Relaxed structures from a DFT study of the reaction SiH4(g) + Cl* → H* + SiH3Cl(g) (exchange with a surface group; the two bonds swap partners) at a surface Si atom on Cl-covered Si(001)-2×1, with one C atom just under the site

They can include metastable forms and reference structures, such as a clean host or a free molecule. Learned potentials proposed many of the starting structures, and made any amorphous part.

A slab (CCl16H36Si112), relaxed in r2SCAN+rVV10 with the first 64 atoms held:
165
Lattice="15.3748 0 0 0 15.3748 0 0 0 27.5" pbc="T T F"
H 1.922 0.789 6
H 5.766 0.789 6
H 9.609 0.789 6
H 13.453 0.789 6
H 1.922 3.055 6
H 5.766 3.055 6
H 9.609 3.055 6
H 13.453 3.055 6
H 1.922 4.633 6
H 5.766 4.633 6
H 9.609 4.633 6
H 13.453 4.633 6
H 1.922 6.899 6
H 5.766 6.899 6
H 9.609 6.899 6
H 13.453 6.899 6
H 1.922 8.476 6
H 5.766 8.476 6
H 9.609 8.476 6
H 13.453 8.476 6
H 1.922 10.742 6
H 5.766 10.742 6
H 9.609 10.742 6
H 13.453 10.742 6
H 1.922 12.32 6
H 5.766 12.32 6
H 9.609 12.32 6
H 13.453 12.32 6
H 1.922 14.586 6
H 5.766 14.586 6
H 9.609 14.586 6
H 13.453 14.586 6
Si 1.922 1.922 6.968
Si 5.766 1.922 6.968
Si 9.609 1.922 6.968
Si 13.453 1.922 6.968
Si 1.922 5.766 6.968
Si 5.766 5.766 6.968
Si 9.609 5.766 6.968
Si 13.453 5.766 6.968
Si 1.922 9.609 6.968
Si 5.766 9.609 6.968
Si 9.609 9.609 6.968
Si 13.453 9.609 6.968
Si 1.922 13.453 6.968
Si 5.766 13.453 6.968
Si 9.609 13.453 6.968
Si 13.453 13.453 6.968
Si 0 1.922 8.327
Si 3.844 1.922 8.327
Si 7.687 1.922 8.327
Si 11.531 1.922 8.327
Si 0 5.766 8.327
Si 3.844 5.766 8.327
Si 7.687 5.766 8.327
Si 11.531 5.766 8.327
Si 0 9.609 8.327
Si 3.844 9.609 8.327
Si 7.687 9.609 8.327
Si 11.531 9.609 8.327
Si 0 13.453 8.327
Si 3.844 13.453 8.327
Si 7.687 13.453 8.327
Si 11.531 13.453 8.327
Si 15.332 0.002 9.691
Si 7.656 3.838 9.671
Si 15.362 3.847 9.689
Si 3.901 3.859 9.697
Si 11.557 3.857 9.693
Si 3.901 7.672 9.697
Si 7.656 7.693 9.671
Si 11.557 7.674 9.693
Si 15.362 7.684 9.689
Si 3.861 11.535 9.676
Si 7.646 11.534 9.676
Si 11.561 11.535 9.682
Si 15.332 11.529 9.691
Si 3.86 15.371 9.675
Si 7.646 15.372 9.676
Si 11.562 15.371 9.681
Si 9.602 11.549 10.943
Si 9.602 15.356 10.942
Si 1.914 0.002 10.964
Si 1.949 3.853 10.973
Si 9.587 3.865 10.966
Si 1.949 7.678 10.973
Si 9.587 7.666 10.966
Si 1.914 11.53 10.964
Si 13.438 0.007 11.136
Si 13.46 3.842 11.109
Si 5.807 3.877 11.146
Si 5.807 7.654 11.146
Si 13.46 7.689 11.11
Si 5.749 11.542 11.099
Si 13.438 11.524 11.136
Si 5.748 15.363 11.099
Si 9.6 1.91 12.23
Si 9.598 9.621 12.231
Si 1.922 1.924 12.287
Si 2.04 5.766 12.313
Si 9.444 5.766 12.345
Si 1.922 9.607 12.287
Si 1.907 13.453 12.284
Si 9.588 13.453 12.291
Si 5.737 1.914 12.468
Si 13.429 1.941 12.534
Si 13.471 5.765 12.489
Si 5.737 9.617 12.469
Si 13.43 9.59 12.534
Si 5.753 13.453 12.51
Si 13.431 13.453 12.531
Si 6.087 5.766 12.619
C 7.872 5.766 13.557
Si 7.752 2.005 13.661
Si 0.14 5.765 13.738
Si 11.42 5.765 13.711
Si 7.751 9.524 13.666
Si 0.09 1.931 13.765
Si 3.753 1.925 13.769
Si 11.381 1.952 13.762
Si 3.929 5.765 13.815
Si 0.09 9.6 13.765
Si 3.753 9.607 13.769
Si 11.381 9.58 13.761
Si 0.08 13.453 13.771
Si 3.738 13.453 13.76
Si 7.759 13.453 13.779
Si 11.407 13.453 13.781
Si 8.257 4.142 14.592
Si 8.259 7.387 14.599
Si 10.664 3.91 14.9
Si 10.667 7.621 14.899
Si 0.706 0.005 14.977
Si 3.127 0 14.977
Si 10.779 0.023 14.974
Si 8.359 0.081 14.959
Si 0.735 3.855 14.965
Si 3.163 3.855 14.994
Si 0.736 7.676 14.965
Si 3.164 7.676 14.992
Si 0.705 11.526 14.977
Si 3.126 11.531 14.977
Si 8.359 11.451 14.959
Si 10.779 11.508 14.974
Cl 7.304 4.101 16.419
Cl 7.324 7.414 16.433
Cl 0.002 0.008 16.912
Cl 11.478 0.027 16.91
Cl 7.652 0.107 16.892
Cl 11.116 3.864 16.908
Cl 15.367 3.861 16.886
Cl 11.13 7.666 16.904
Cl 15.37 7.669 16.887
Cl 7.651 11.43 16.892
Cl 0.001 11.523 16.912
Cl 3.824 11.544 16.913
Cl 11.478 11.505 16.91
Cl 3.826 15.364 16.913
Cl 3.755 3.803 16.965
Cl 3.759 7.73 16.963
H 9.169 5.906 18.87
H 6.818 5.596 19.353
H 8.361 3.749 19.619
Si 8.196 5.217 19.749
H 8.428 5.616 21.157
